Relaxed structures from a DFT study of Cl at the Σ3 (112)[1-10] symmetric tilt grain boundary in fcc Ir

They can include metastable forms and reference structures, such as a clean host or a free molecule. Learned potentials proposed many of the starting structures, and made any amorphous part.

A slab (1 Cl and 128 Ir atoms), relaxed in r2SCAN with the first 16 atoms held:
129
Lattice="5.4376 6.6597 0 -5.4376 6.6597 0 0 0 37.24" pbc="T T F"
Ir -2.042 2.775 17.245
Ir 0.677 2.776 17.245
Ir -2.042 9.435 17.245
Ir 0.677 9.435 17.245
Ir -3.402 4.942 18.081
Ir -0.683 4.942 18.081
Ir 2.036 4.942 18.081
Ir -0.683 11.602 18.081
Ir -0.683 1.612 19.157
Ir -3.402 8.273 19.157
Ir -0.683 8.272 19.157
Ir 2.036 8.272 19.157
Ir -4.761 6.105 19.993
Ir -2.042 6.105 19.993
Ir 0.677 6.106 19.993
Ir 3.396 6.105 19.993
Cl 2.033 4.79 4.556
Ir 0.631 5.08 6.444
Ir 3.434 5.078 6.445
Ir -2.069 5.099 6.492
Ir 0.697 11.759 6.491
Ir -3.404 7.237 7.216
Ir -0.686 7.228 7.215
Ir 4.752 7.227 7.214
Ir 2.033 7.256 7.219
Ir -2.045 2.768 7.84
Ir 0.674 9.427 7.841
Ir 0.669 2.763 7.852
Ir -2.041 9.423 7.852
Ir -3.406 4.99 8.712
Ir -0.664 4.985 8.688
Ir 2.033 4.985 8.708
Ir -0.708 11.644 8.69
Ir -4.765 7.243 9.528
Ir -2.045 7.242 9.528
Ir 0.674 7.243 9.524
Ir 3.391 7.243 9.524
Ir -0.692 2.796 10.236
Ir 2.033 2.789 10.235
Ir -0.679 9.456 10.237
Ir 2.034 9.455 10.237
Ir 0.672 4.996 11.034
Ir 3.396 4.996 11.034
Ir -2.053 4.998 11.06
Ir 0.683 11.658 11.059
Ir -3.403 7.218 11.851
Ir -0.684 7.212 11.852
Ir 2.034 7.212 11.852
Ir 4.752 7.212 11.852
Ir -2.042 2.788 12.586
Ir 0.675 2.79 12.585
Ir -2.042 9.45 12.585
Ir 0.675 9.448 12.586
Ir -3.404 5.01 13.412
Ir -0.68 5.009 13.407
Ir 2.034 5.008 13.404
Ir -0.69 11.668 13.406
Ir -4.762 7.218 14.217
Ir -2.042 7.218 14.217
Ir 0.677 7.216 14.216
Ir 3.394 7.216 14.216
Ir -0.684 2.773 14.918
Ir 2.035 2.774 14.918
Ir -0.683 9.433 14.918
Ir 2.035 9.431 14.92
Ir -2.045 5.005 15.78
Ir 0.676 5.003 15.78
Ir 3.397 5.003 15.78
Ir 0.681 11.665 15.78
Ir -3.402 7.198 16.609
Ir -0.683 7.197 16.61
Ir 2.036 7.197 16.607
Ir 4.754 7.197 16.61
Ir -0.683 3.867 20.629
Ir 2.036 3.867 20.628
Ir -0.683 10.527 20.629
Ir 2.036 10.527 20.628
Ir 0.677 1.674 21.456
Ir -2.042 8.334 21.456
Ir 0.677 8.334 21.456
Ir 3.396 8.334 21.456
Ir -3.402 6.102 22.32
Ir -0.683 6.102 22.32
Ir 2.035 6.102 22.32
Ir 4.754 6.102 22.32
Ir -2.042 3.886 23.021
Ir 0.676 3.886 23.021
Ir -2.042 10.546 23.021
Ir 0.676 10.546 23.021
Ir -0.685 1.677 23.829
Ir -3.404 8.337 23.828
Ir -0.685 8.337 23.829
Ir 2.034 8.337 23.828
Ir -4.762 6.119 24.653
Ir -2.043 6.119 24.653
Ir 0.676 6.119 24.653
Ir 3.395 6.119 24.653
Ir -0.684 3.882 25.383
Ir 2.034 3.882 25.384
Ir -0.684 10.542 25.383
Ir 2.034 10.542 25.383
Ir 0.675 1.663 26.196
Ir -2.044 8.323 26.196
Ir 0.675 8.323 26.196
Ir 3.394 8.323 26.196
Ir -3.404 6.118 27.006
Ir -0.685 6.118 27.006
Ir 2.034 6.118 27.006
Ir 4.752 6.118 27.006
Ir -2.045 3.913 27.709
Ir 0.674 3.913 27.709
Ir -2.045 10.573 27.709
Ir 0.674 10.573 27.709
Ir -0.686 1.656 28.522
Ir -3.405 8.316 28.522
Ir -0.686 8.316 28.522
Ir 2.033 8.316 28.522
Ir -4.763 6.1 29.401
Ir -2.045 6.1 29.401
Ir 0.674 6.1 29.401
Ir 3.393 6.1 29.401
Ir -0.685 3.9 30.026
Ir 2.033 3.9 30.027
Ir -0.685 10.56 30.026
Ir 2.034 10.56 30.026
Ir 0.674 1.77 30.742
Ir -2.045 8.43 30.742
Ir 0.674 8.43 30.742
Ir 3.393 8.43 30.742

A slab (1 Cl and 127 Ir atoms), relaxed in r2SCAN with the first 16 atoms held:
128
Lattice="5.4376 6.6597 0 -5.4376 6.6597 0 0 0 37.24" pbc="T T F"
Ir -2.042 2.775 17.245
Ir 0.677 2.776 17.245
Ir -2.042 9.435 17.245
Ir 0.677 9.435 17.245
Ir -3.402 4.942 18.081
Ir -0.683 4.942 18.081
Ir 2.036 4.942 18.081
Ir -0.683 11.602 18.081
Ir -0.683 1.612 19.157
Ir -3.402 8.273 19.157
Ir -0.683 8.272 19.157
Ir 2.036 8.272 19.157
Ir -4.761 6.105 19.993
Ir -2.042 6.105 19.993
Ir 0.677 6.106 19.993
Ir 3.396 6.105 19.993
Cl -0.686 11.445 4.556
Ir 3.351 5.078 6.444
Ir 0.714 11.735 6.445
Ir -2.022 5.097 6.491
Ir 0.65 5.096 6.491
Ir -3.405 7.224 7.214
Ir -0.685 7.234 7.216
Ir 2.033 7.225 7.214
Ir 4.752 7.253 7.22
Ir -2.045 2.764 7.84
Ir 0.674 2.765 7.84
Ir -2.05 9.419 7.853
Ir 0.678 9.419 7.853
Ir -3.427 4.982 8.69
Ir -0.687 4.987 8.712
Ir 2.055 4.982 8.688
Ir -0.686 11.642 8.707
Ir -4.765 7.241 9.524
Ir -2.047 7.24 9.528
Ir 0.674 7.239 9.528
Ir 3.393 7.24 9.523
Ir -0.685 2.793 10.237
Ir 2.027 2.794 10.237
Ir -0.686 9.445 10.236
Ir 2.04 9.453 10.237
Ir 3.391 4.994 11.034
Ir 0.677 11.653 11.034
Ir -2.035 4.996 11.059
Ir 0.666 4.995 11.06
Ir -3.404 7.21 11.852
Ir -0.685 7.216 11.851
Ir 2.035 7.21 11.852
Ir 4.753 7.21 11.852
Ir -2.043 2.787 12.586
Ir 0.676 2.787 12.587
Ir -2.044 9.448 12.585
Ir 0.676 9.448 12.585
Ir -3.408 5.007 13.406
Ir -0.685 5.008 13.412
Ir 2.039 5.007 13.407
Ir -0.685 11.665 13.404
Ir -4.762 7.215 14.216
Ir -2.043 7.217 14.217
Ir 0.677 7.217 14.217
Ir 3.396 7.215 14.217
Ir -0.684 2.77 14.921
Ir 2.035 2.772 14.918
Ir -0.683 9.432 14.918
Ir 2.036 9.432 14.918
Ir -2.038 5.004 15.78
Ir 0.673 5.004 15.78
Ir 3.395 5.002 15.781
Ir 0.678 11.662 15.781
Ir -3.402 7.197 16.61
Ir -0.683 7.198 16.609
Ir 2.036 7.197 16.61
Ir 4.755 7.197 16.607
Ir -0.684 3.868 20.629
Ir 2.037 3.868 20.627
Ir -0.684 10.527 20.626
Ir 2.037 10.528 20.63
Ir 0.676 1.676 21.452
Ir -2.042 8.332 21.455
Ir 0.678 8.335 21.452
Ir 3.396 8.33 21.455
Ir -3.406 6.104 22.329
Ir -0.68 6.104 22.329
Ir 2.037 6.101 22.319
Ir 4.753 6.101 22.318
Ir -2.042 3.882 23.021
Ir 0.675 3.885 23.018
Ir -2.043 10.547 23.024
Ir 0.677 10.544 23.019
Ir -0.686 1.673 23.828
Ir -3.402 8.341 23.822
Ir -0.686 8.341 23.822
Ir 2.035 8.333 23.829
Ir -4.76 6.12 24.645
Ir 0.674 6.12 24.646
Ir -2.043 6.129 24.657
Ir 3.395 6.114 24.66
Ir -0.685 3.883 25.38
Ir 2.037 3.888 25.381
Ir -0.686 10.547 25.381
Ir 2.036 10.543 25.38
Ir 0.675 1.666 26.189
Ir -2.044 8.334 26.199
Ir 0.675 8.326 26.189
Ir 3.394 8.311 26.208
Ir -3.406 6.123 26.996
Ir -0.682 6.123 26.996
Ir 2.046 6.116 27.037
Ir 4.741 6.115 27.035
Ir -2.045 3.914 27.701
Ir 0.682 3.925 27.703
Ir -2.044 10.613 27.731
Ir 0.665 10.585 27.703
Ir -0.702 1.619 28.52
Ir -3.403 8.317 28.499
Ir -0.688 8.316 28.499
Ir 2.049 8.28 28.52
Ir -4.764 6.103 29.381
Ir -2.044 6.092 29.406
Ir 0.676 6.102 29.382
Ir -0.676 3.897 30.024
Ir 2.021 3.892 29.998
Ir -0.673 10.552 29.998
Ir 2.024 10.557 30.024
Ir 0.662 1.775 30.703
Ir -2.045 8.444 30.718
Ir 0.685 8.435 30.703
Ir 3.392 8.457 30.702
